Relaxed structures from a DFT study of Se on Si's site at the I3 (T2) stacking fault on (0001) in Si (P63/mmc)

They can include metastable forms, forms that only their symmetry keeps from distorting, and reference structures, such as a clean host or a free molecule. Many lattices were held, and may come from another functional. Learned potentials proposed many of the starting structures, and made any amorphous part.

A periodic cell with the fault and a point defect at one site (1 Se and 239 Si atoms), relaxed in r2SCAN:
240
Lattice="11.487 -6.632 0 0 13.264 0 0 0 31.6319" pbc="T T T"
Si 9.571 -3.317 0.024
Si -0.001 -0.001 0.024
Si 3.828 -0.001 0.026
Si 7.656 -0.001 0.024
Si 11.486 -0.001 0.024
Si 1.914 3.315 0.026
Si 5.742 3.315 0.026
Si 9.571 3.315 0.024
Si 3.828 6.631 0.023
Si 7.657 6.631 0.024
Si 1.913 9.947 0.024
Si 5.742 9.947 0.024
Si 9.571 -3.317 2.392
Si 3.828 0 2.395
Si 7.656 -0.001 2.392
Si 11.485 -0.001 2.393
Si 1.914 3.315 2.395
Si 5.741 3.315 2.395
Si 9.571 3.316 2.392
Si 3.827 6.631 2.392
Si 7.657 6.631 2.392
Si 1.913 9.947 2.392
Si 5.742 9.947 2.393
Si -0.001 13.263 2.393
Si 7.657 -4.422 3.191
Si 11.486 -4.422 3.192
Si 5.743 -1.107 3.192
Si 9.571 -1.106 3.191
Si 3.828 2.21 3.199
Si 7.658 2.21 3.191
Si 1.913 5.526 3.192
Si 5.743 5.527 3.191
Si 9.572 5.526 3.191
Si -0.001 8.842 3.191
Si 3.828 8.841 3.191
Si 1.913 12.158 3.193
Si 7.657 -4.422 5.559
Si 11.483 -4.422 5.561
Si 5.744 -1.109 5.561
Si 9.57 -1.106 5.56
Si 3.829 2.21 5.572
Si 7.661 2.21 5.56
Si 1.911 5.529 5.561
Si 5.744 5.53 5.56
Si 9.573 5.527 5.56
Si -0.001 8.842 5.559
Si 3.828 8.841 5.56
Si 1.912 12.155 5.561
Si 9.569 -3.316 6.36
Si -0.001 -0.001 6.362
Si 3.828 -0.006 6.36
Si 7.657 -0.001 6.362
Si 11.483 0.001 6.358
Si 1.909 3.318 6.359
Si 5.748 3.318 6.357
Si 9.574 3.316 6.359
Si 3.828 6.631 6.361
Si 7.659 6.633 6.358
Si 1.913 9.945 6.36
Si 5.742 9.944 6.358
Si 9.564 -3.315 8.728
Si 3.827 -0.027 8.732
Si 7.658 -0.003 8.732
Si 11.479 0.004 8.726
Si 1.89 3.327 8.731
Si 5.766 3.328 8.729
Si 9.577 3.316 8.726
Si 3.827 6.633 8.732
Si 7.661 6.636 8.726
Si 11.482 6.629 8.732
Si 1.911 9.94 8.728
Si 5.743 9.939 8.726
Si 3.829 2.211 9.368
Si 11.474 -4.423 9.525
Si 5.746 -1.118 9.525
Si 9.573 -1.107 9.532
Si 7.667 2.209 9.525
Si 11.484 2.208 9.533
Si 1.905 5.535 9.525
Si 5.748 5.535 9.524
Si 9.567 5.523 9.531
Si 3.828 8.844 9.531
Si 7.655 8.84 9.533
Si 1.907 12.148 9.526
Si 11.456 -4.437 11.888
Si 5.771 -1.131 11.888
Si 9.584 -1.113 11.901
Se 3.824 2.209 11.904
Si 7.685 2.195 11.887
Si 11.481 2.208 11.9
Si 9.559 5.518 11.901
Si 1.907 5.561 11.888
Si 5.744 5.558 11.887
Si 7.655 8.837 11.9
Si 3.829 8.855 11.901
Si 1.886 12.138 11.888
Si 9.564 -3.321 12.693
Si 3.832 -0.195 12.738
Si 7.669 -0.009 12.694
Si 11.481 0.008 12.696
Si 9.577 3.312 12.695
Si 1.75 3.413 12.737
Si 5.899 3.406 12.734
Si 3.828 6.645 12.694
Si 7.658 6.637 12.695
Si 11.474 6.623 12.694
Si 1.906 9.941 12.693
Si 5.749 9.937 12.696
Si 5.743 -3.316 15.045
Si 9.571 -3.32 15.043
Si 7.663 -0.005 15.045
Si 9.57 3.312 15.044
Si 0.001 6.63 15.045
Si 3.828 6.637 15.045
Si 7.655 6.63 15.044
Si 11.481 6.627 15.044
Si 1.911 9.948 15.043
Si 3.828 -0.011 15.063
Si 1.906 3.319 15.062
Si 5.746 3.316 15.061
Si 7.658 -2.214 15.84
Si 11.479 -2.21 15.845
Si 1.911 1.102 15.834
Si 5.745 1.101 15.835
Si 9.575 1.103 15.84
Si 3.827 4.423 15.835
Si 7.661 4.422 15.844
Si 11.484 4.418 15.839
Si 1.912 7.738 15.839
Si 5.744 7.738 15.84
Si 9.569 7.734 15.839
Si 3.826 11.044 15.846
Si 7.656 -2.213 18.212
Si 11.481 -2.209 18.217
Si 1.914 1.104 18.208
Si 5.742 1.103 18.209
Si 9.572 1.105 18.212
Si 3.828 4.419 18.208
Si 7.661 4.422 18.217
Si 1.912 7.735 18.212
Si 5.744 7.735 18.212
Si 9.572 7.736 18.212
Si 3.828 11.045 18.217
Si 0 11.051 18.212
Si 9.569 -3.318 19.009
Si 3.828 -0.004 19.002
Si 7.658 -0.002 19.004
Si 11.485 0.001 19.009
Si 1.912 3.315 19.002
Si 5.744 3.315 19.003
Si 9.574 3.315 19.008
Si 3.828 6.631 19.004
Si 7.659 6.632 19.009
Si 1.912 9.944 19.009
Si 5.745 9.944 19.009
Si -0.001 13.262 19.004
Si 9.57 -3.318 21.359
Si 3.828 -0.001 21.355
Si 7.657 -0.001 21.355
Si 1.914 3.314 21.354
Si 5.742 3.314 21.355
Si 9.573 3.314 21.359
Si -0.001 6.632 21.359
Si 3.828 6.63 21.355
Si 7.657 6.632 21.359
Si 1.912 9.946 21.359
Si 5.744 9.946 21.359
Si -0.001 13.263 21.356
Si 3.828 2.209 22.15
Si 5.743 -1.107 22.15
Si 9.571 -1.107 22.151
Si -0.001 2.21 22.15
Si 7.657 2.21 22.15
Si 1.914 5.525 22.15
Si 5.743 5.525 22.15
Si 9.572 5.526 22.151
Si -0.001 8.841 22.156
Si 3.828 8.841 22.151
Si 7.657 8.841 22.156
Si 1.914 12.157 22.15
Si 5.742 -1.106 24.521
Si 9.571 -1.106 24.522
Si -0.001 2.21 24.521
Si 3.828 2.209 24.521
Si 7.657 2.21 24.521
Si 1.914 5.525 24.521
Si 5.743 5.525 24.521
Si 9.572 5.526 24.522
Si -0.001 8.841 24.525
Si 3.828 8.841 24.522
Si 7.657 8.841 24.525
Si 1.914 12.158 24.521
Si 9.572 -3.317 25.321
Si 3.828 -0.001 25.32
Si 7.656 -0.001 25.32
Si 1.913 3.314 25.32
Si 5.742 3.314 25.32
Si 9.571 3.315 25.321
Si -0.001 6.63 25.321
Si 3.828 6.63 25.32
Si 7.657 6.63 25.321
Si 1.914 9.947 25.321
Si 5.742 9.947 25.321
Si -0.001 13.263 25.32
Si 9.572 -3.317 27.69
Si 3.828 -0.001 27.689
Si 7.657 -0.001 27.689
Si 1.914 3.315 27.689
Si 5.742 3.315 27.689
Si 9.571 3.315 27.69
Si -0.001 6.63 27.689
Si 3.828 6.631 27.689
Si 7.657 6.63 27.69
Si 1.914 9.947 27.689
Si 5.742 9.947 27.689
Si -0.001 13.263 27.689
Si 1.914 -1.106 28.488
Si 5.742 -1.106 28.488
Si 9.571 -1.106 28.488
Si -0.001 2.21 28.488
Si 3.828 2.21 28.489
Si 7.657 2.21 28.488
Si 1.914 5.525 28.488
Si 5.742 5.525 28.488
Si 9.572 5.526 28.489
Si -0.001 8.841 28.488
Si 3.828 8.841 28.488
Si 7.657 8.842 28.488
Si 1.914 -1.106 30.857
Si 5.742 -1.106 30.857
Si 9.571 -1.106 30.857
Si 0 2.21 30.857
Si 3.828 2.21 30.858
Si 7.656 2.21 30.857
Si 1.913 5.525 30.857
Si 5.743 5.525 30.857
Si 9.572 5.526 30.857
Si -0.001 8.842 30.857
Si 3.828 8.842 30.857
Si 7.657 8.842 30.857

A periodic cell with the fault and a point defect at one site (1 Se and 239 Si atoms), relaxed in r2SCAN:
240
Lattice="11.487 -6.632 0 0 13.264 0 0 0 31.6319" pbc="T T T"
Si 5.743 -3.317 0.022
Si 9.572 -3.319 0.022
Si 3.827 -0.025 0.011
Si 7.661 -0.003 0.018
Si 1.893 3.326 0.011
Si 5.76 3.325 0.012
Si 9.57 3.313 0.021
Si -0.001 6.631 0.022
Si 3.828 6.636 0.018
Si 7.654 6.631 0.021
Si 11.481 6.628 0.018
Si 1.912 9.948 0.022
Si 3.83 -0.2 2.342
Si 1.746 3.415 2.344
Si 5.905 3.41 2.346
Si 9.563 -3.319 2.388
Si 7.668 -0.007 2.386
Si 11.481 0.008 2.386
Si 9.578 3.313 2.386
Si 3.828 6.644 2.386
Si 7.658 6.638 2.386
Si 11.476 6.625 2.386
Si 1.907 9.94 2.388
Si 5.748 9.938 2.386
Si 11.455 -4.435 3.199
Si 5.771 -1.13 3.198
Si 9.583 -1.112 3.186
Se 3.824 2.209 3.184
Si 7.687 2.197 3.199
Si 11.483 2.209 3.185
Si 9.561 5.519 3.185
Si 1.907 5.562 3.198
Si 5.746 5.56 3.199
Si 7.655 8.839 3.185
Si 3.829 8.855 3.186
Si 1.886 12.136 3.198
Si 11.475 -4.422 5.561
Si 5.748 -1.116 5.561
Si 9.574 -1.107 5.555
Si 7.668 2.21 5.561
Si 11.485 2.21 5.553
Si 1.907 5.536 5.561
Si 5.748 5.536 5.562
Si 9.569 5.525 5.555
Si 3.829 8.844 5.555
Si 7.656 8.841 5.553
Si 1.908 12.148 5.561
Si 3.829 2.211 5.705
Si 9.564 -3.315 6.36
Si 3.828 -0.025 6.356
Si 7.66 -0.003 6.358
Si 11.48 0.005 6.362
Si 1.892 3.328 6.357
Si 5.764 3.328 6.358
Si 9.578 3.317 6.361
Si 3.827 6.635 6.358
Si 7.662 6.636 6.361
Si 11.483 6.629 6.357
Si 1.912 9.94 6.36
Si 5.744 9.94 6.362
Si 9.569 -3.316 8.728
Si 3.828 -0.005 8.729
Si 7.657 -0.001 8.727
Si 11.483 0.001 8.729
Si 1.909 3.318 8.729
Si 5.747 3.318 8.73
Si 9.574 3.316 8.729
Si 3.828 6.632 8.727
Si 7.659 6.633 8.729
Si 1.913 9.945 8.728
Si 5.743 9.944 8.729
Si -0.001 13.263 8.727
Si 7.657 -4.422 9.529
Si 11.483 -4.422 9.527
Si 5.745 -1.109 9.527
Si 9.571 -1.106 9.528
Si 3.828 2.21 9.517
Si 7.661 2.21 9.527
Si 1.912 5.529 9.527
Si 5.744 5.529 9.527
Si 9.573 5.527 9.528
Si -0.001 8.842 9.529
Si 3.828 8.841 9.528
Si 1.912 12.155 9.527
Si 11.485 -4.422 11.897
Si 5.743 -1.107 11.897
Si 9.571 -1.106 11.898
Si 3.828 2.21 11.891
Si 7.657 2.21 11.897
Si 1.913 5.527 11.897
Si 5.742 5.526 11.897
Si 9.572 5.526 11.898
Si -0.001 8.842 11.898
Si 3.828 8.842 11.898
Si 7.657 8.842 11.899
Si 1.913 12.158 11.897
Si 9.571 -3.317 12.692
Si -0.001 0 12.692
Si 3.828 0 12.689
Si 7.656 -0.001 12.692
Si 11.485 -0.001 12.692
Si 1.914 3.315 12.689
Si 5.742 3.315 12.69
Si 9.571 3.316 12.692
Si 3.827 6.631 12.692
Si 7.657 6.631 12.692
Si 1.913 9.947 12.692
Si 5.742 9.947 12.692
Si 5.743 -3.316 15.043
Si 9.572 -3.317 15.043
Si -0.001 0 15.043
Si 3.828 0 15.041
Si 7.657 0 15.043
Si 1.914 3.315 15.041
Si 5.742 3.315 15.041
Si 9.571 3.316 15.043
Si 0 6.631 15.043
Si 3.828 6.631 15.042
Si 7.657 6.631 15.043
Si 1.914 9.948 15.043
Si 3.828 -2.21 15.836
Si 7.657 -2.211 15.837
Si 1.914 1.105 15.836
Si 5.742 1.105 15.836
Si 9.571 1.104 15.836
Si -0.001 4.42 15.836
Si 3.828 4.42 15.836
Si 7.656 4.42 15.836
Si 11.486 4.421 15.837
Si 1.914 7.737 15.836
Si 5.742 7.737 15.836
Si 9.571 7.736 15.837
Si 3.828 -2.211 18.208
Si 7.657 -2.211 18.209
Si 1.913 1.104 18.208
Si 5.742 1.104 18.208
Si 9.572 1.104 18.208
Si -0.001 4.42 18.208
Si 3.828 4.42 18.208
Si 7.656 4.42 18.208
Si 11.486 4.421 18.209
Si 1.914 7.737 18.209
Si 5.742 7.737 18.208
Si 9.571 7.736 18.209
Si 5.743 -3.316 19.002
Si 9.572 -3.317 19.002
Si 3.828 0 19.003
Si 7.657 0 19.003
Si 1.914 3.315 19.003
Si 5.742 3.315 19.002
Si 9.571 3.315 19.002
Si 0 6.631 19.002
Si 3.828 6.631 19.003
Si 7.657 6.631 19.002
Si 1.914 9.948 19.002
Si -0.001 13.263 19.003
Si 9.571 -3.317 21.353
Si 3.827 -0.001 21.354
Si 7.656 -0.001 21.354
Si 1.913 3.315 21.354
Si 5.742 3.315 21.353
Si 9.571 3.315 21.353
Si -0.001 6.631 21.353
Si 3.828 6.63 21.354
Si 7.656 6.631 21.353
Si 1.913 9.947 21.353
Si 5.742 9.947 21.353
Si -0.001 13.263 21.354
Si 5.742 -1.106 22.148
Si 9.571 -1.106 22.146
Si -0.001 2.21 22.149
Si 3.828 2.21 22.149
Si 7.656 2.21 22.148
Si 11.486 2.21 22.147
Si 1.913 5.525 22.148
Si 5.742 5.525 22.148
Si 9.571 5.525 22.146
Si 3.828 8.842 22.147
Si 7.657 8.842 22.147
Si 1.914 12.158 22.149
Si 1.914 -1.106 24.519
Si 5.742 -1.106 24.519
Si 9.571 -1.107 24.517
Si -0.001 2.21 24.519
Si 3.828 2.209 24.519
Si 7.656 2.21 24.519
Si 11.485 2.21 24.517
Si 1.913 5.525 24.519
Si 5.742 5.525 24.519
Si 9.571 5.525 24.517
Si 3.827 8.842 24.517
Si 7.657 8.842 24.517
Si 9.57 -3.317 25.316
Si 3.828 0 25.321
Si 7.657 -0.002 25.315
Si 11.485 -0.001 25.316
Si 1.914 3.314 25.32
Si 5.741 3.314 25.32
Si 9.571 3.315 25.316
Si 3.827 6.631 25.315
Si 7.656 6.631 25.316
Si 11.485 6.63 25.315
Si 1.913 9.946 25.316
Si 5.742 9.946 25.316
Si 9.569 -3.317 27.685
Si 3.827 0 27.691
Si 7.658 -0.002 27.683
Si 11.484 -0.001 27.685
Si 1.914 3.314 27.691
Si 5.74 3.314 27.691
Si 9.572 3.315 27.685
Si 3.827 6.632 27.683
Si 7.657 6.632 27.685
Si 11.483 6.63 27.683
Si 1.912 9.945 27.684
Si 5.742 9.946 27.685
Si 11.484 -4.424 28.481
Si 5.745 -1.107 28.482
Si 9.571 -1.107 28.485
Si 3.827 2.209 28.501
Si 7.658 2.208 28.482
Si 11.485 2.209 28.486
Si 1.914 5.528 28.482
Si 5.741 5.528 28.482
Si 9.57 5.525 28.485
Si 3.827 8.842 28.485
Si 7.656 8.842 28.486
Si 1.91 12.157 28.481
Si 11.478 -4.428 30.849
Si 5.751 -1.11 30.849
Si 7.663 2.204 30.849
Si 1.914 5.535 30.85
Si 5.74 5.534 30.849
Si 1.904 12.154 30.849
Si 9.575 -1.109 30.855
Si 3.827 2.209 30.884
Si 11.485 2.209 30.856
Si 9.566 5.523 30.855
Si 3.827 8.847 30.854
Si 7.656 8.842 30.856

A periodic cell with the fault and a point defect at one site (1 Se and 239 Si atoms), relaxed in r2SCAN:
240
Lattice="11.487 -6.632 0 0 13.264 0 0 0 31.6319" pbc="T T T"
Si 9.544 -3.295 0.03
Se 0.002 -0.001 0.017
Si 3.859 0.011 0.031
Si 7.659 0 0.018
Si 11.486 -0.016 0.018
Si 1.941 3.334 0.031
Si 5.754 3.32 0.018
Si 9.569 3.281 0.031
Si 3.831 6.631 0.018
Si 7.628 6.643 0.031
Si 1.92 9.91 0.03
Si 5.732 9.952 0.018
Si 9.568 -3.308 2.393
Si 3.84 -0.002 2.393
Si 7.658 -0.002 2.385
Si 1.92 3.323 2.393
Si 5.745 3.315 2.387
Si 9.567 3.304 2.394
Si -0.001 6.627 2.387
Si 3.83 6.63 2.385
Si 7.647 6.63 2.394
Si 1.92 9.936 2.393
Si 5.741 9.946 2.387
Si -0.001 13.259 2.542
Si 5.75 -1.11 3.192
Si 9.571 -1.1 3.194
Si 0 2.232 3.189
Si 3.832 2.21 3.189
Si 7.653 2.204 3.194
Si 1.916 5.532 3.192
Si 5.737 5.522 3.193
Si 9.55 5.511 3.192
Si 0.001 8.837 3.189
Si 3.834 8.835 3.194
Si 7.656 8.842 3.189
Si 1.937 12.143 3.191
Si 5.746 -1.108 5.561
Si 9.572 -1.104 5.562
Si 0 2.214 5.562
Si 3.829 2.209 5.559
Si 7.656 2.207 5.562
Si 1.915 5.527 5.561
Si 5.741 5.524 5.562
Si 9.568 5.522 5.564
Si 0 8.841 5.56
Si 3.831 8.839 5.562
Si 7.658 8.841 5.559
Si 1.919 12.154 5.563
Si 9.571 -3.315 6.36
Si 3.833 -0.002 6.36
Si 7.658 -0.002 6.362
Si 1.916 3.317 6.36
Si 5.742 3.313 6.361
Si 9.571 3.31 6.361
Si 0 6.631 6.36
Si 3.829 6.63 6.362
Si 7.654 6.63 6.361
Si 1.916 9.943 6.36
Si 5.744 9.945 6.361
Si 0 13.262 6.35
Si 5.744 -3.318 8.729
Si 9.572 -3.317 8.728
Si 3.829 -0.002 8.728
Si 7.658 -0.002 8.73
Si 1.915 3.315 8.728
Si 5.743 3.314 8.729
Si 9.572 3.313 8.729
Si 0 6.63 8.729
Si 3.829 6.63 8.73
Si 7.658 6.631 8.729
Si 1.915 9.946 8.728
Si 0 13.262 8.722
Si 7.659 -4.423 9.527
Si 5.744 -1.107 9.528
Si 9.573 -1.106 9.527
Si 0 2.208 9.525
Si 3.829 2.209 9.527
Si 7.658 2.209 9.528
Si 1.915 5.525 9.527
Si 5.744 5.525 9.528
Si 9.573 5.525 9.525
Si 0 8.841 9.527
Si 3.83 8.841 9.527
Si 1.914 12.157 9.525
Si 5.743 -1.107 11.898
Si 9.573 -1.107 11.898
Si 0 2.209 11.896
Si 3.829 2.209 11.898
Si 7.658 2.209 11.898
Si 1.914 5.525 11.898
Si 5.744 5.525 11.898
Si 9.573 5.525 11.896
Si 0 8.841 11.898
Si 3.829 8.841 11.898
Si 7.658 8.841 11.898
Si 1.914 12.157 11.896
Si 9.573 -3.318 12.691
Si 3.828 -0.002 12.691
Si 7.658 -0.002 12.692
Si 1.914 3.314 12.691
Si 5.743 3.314 12.692
Si 9.573 3.315 12.691
Si 0 6.63 12.692
Si 3.829 6.63 12.691
Si 7.658 6.63 12.691
Si 1.914 9.947 12.691
Si 5.744 9.946 12.692
Si 0 13.262 12.691
Si 9.573 -3.318 15.042
Si 0.001 -0.001 15.042
Si 3.829 -0.001 15.042
Si 7.659 -0.002 15.042
Si 1.915 3.314 15.042
Si 5.744 3.314 15.043
Si 9.573 3.315 15.042
Si 0 6.631 15.043
Si 3.829 6.63 15.042
Si 7.659 6.631 15.042
Si 1.915 9.947 15.042
Si 5.744 9.946 15.043
Si 3.829 -2.212 15.836
Si 7.658 -2.212 15.836
Si 1.915 1.104 15.836
Si 5.744 1.103 15.836
Si 9.573 1.104 15.836
Si 0 4.42 15.836
Si 3.829 4.42 15.836
Si 7.658 4.42 15.836
Si 1.915 7.736 15.836
Si 5.744 7.735 15.836
Si 9.573 7.736 15.836
Si 0 11.052 15.836
Si 9.573 -5.528 18.208
Si 7.659 -2.213 18.208
Si 1.915 1.104 18.208
Si 5.744 1.104 18.208
Si 9.573 1.104 18.208
Si 0 4.419 18.207
Si 3.829 4.419 18.208
Si 7.659 4.42 18.207
Si 1.915 7.736 18.208
Si 5.744 7.736 18.208
Si 0 11.052 18.208
Si 3.829 11.052 18.207
Si 5.744 -3.317 19.001
Si 9.574 -3.318 19.002
Si 0.001 -0.001 19.003
Si 3.829 -0.002 19.002
Si 7.659 -0.001 19.001
Si 1.915 3.314 19.002
Si 5.745 3.315 19.001
Si 9.573 3.315 19.002
Si 0.001 6.63 19.001
Si 3.83 6.63 19.001
Si 7.659 6.63 19.002
Si 1.915 9.947 19.002
Si 5.743 -3.317 21.352
Si 9.573 -3.318 21.353
Si 3.829 -0.002 21.353
Si 7.658 -0.001 21.351
Si 1.914 3.314 21.353
Si 5.745 3.315 21.351
Si 9.573 3.315 21.353
Si 0 6.629 21.351
Si 3.83 6.631 21.351
Si 7.659 6.63 21.353
Si 1.915 9.947 21.353
Si 0 13.262 21.354
Si 7.657 -4.422 22.144
Si 1.914 -1.107 22.149
Si 5.744 -1.106 22.146
Si 9.573 -1.107 22.146
Si 0 2.208 22.15
Si 3.831 2.21 22.144
Si 7.659 2.209 22.146
Si 1.916 5.525 22.146
Si 5.744 5.526 22.146
Si 9.574 5.526 22.149
Si 0 8.84 22.144
Si 3.829 8.841 22.146
Si 7.657 -4.422 24.514
Si 1.914 -1.106 24.522
Si 5.745 -1.107 24.516
Si 9.572 -1.106 24.516
Si 0.001 2.208 24.522
Si 3.832 2.21 24.514
Si 7.658 2.208 24.517
Si 1.916 5.526 24.516
Si 5.743 5.525 24.517
Si 9.575 5.526 24.521
Si 0.001 8.84 24.514
Si 3.83 8.84 24.517
Si 9.57 -3.317 25.313
Si 0.001 -0.001 25.33
Si 3.831 0 25.312
Si 7.658 -0.001 25.318
Si 1.918 3.315 25.312
Si 5.745 3.315 25.317
Si 9.574 3.313 25.313
Si 0 6.629 25.316
Si 3.829 6.63 25.318
Si 7.657 6.632 25.313
Si 1.914 9.945 25.313
Si 5.743 9.947 25.316
Si 9.564 -3.314 27.68
Si 0.001 -0.001 27.712
Si 3.836 0.004 27.68
Si 7.658 -0.002 27.688
Si 1.923 3.318 27.68
Si 5.748 3.317 27.686
Si 9.574 3.306 27.681
Si 0 6.625 27.685
Si 3.829 6.63 27.688
Si 7.651 6.636 27.68
Si 1.913 9.937 27.681
Si 5.739 9.949 27.686
Si 5.743 -1.106 28.485
Si 9.572 -1.107 28.485
Si 0 2.232 28.472
Si 3.833 2.211 28.481
Si 7.66 2.209 28.485
Si 1.916 5.523 28.485
Si 5.744 5.527 28.484
Si 9.555 5.515 28.474
Si -0.001 8.835 28.481
Si 3.828 8.841 28.485
Si 7.653 8.843 28.48
Si 1.934 12.146 28.473
Si 11.485 -4.229 30.804
Si 9.566 -1.099 30.849
Si 3.84 2.215 30.849
Si 7.656 2.202 30.85
Si 9.411 5.431 30.808
Si 5.737 5.527 30.85
Si -0.001 8.827 30.849
Si 3.833 8.831 30.849
Si 7.646 8.847 30.849
Si 2.08 12.059 30.806
Si 5.751 -1.105 30.851
Si 1.921 5.53 30.851
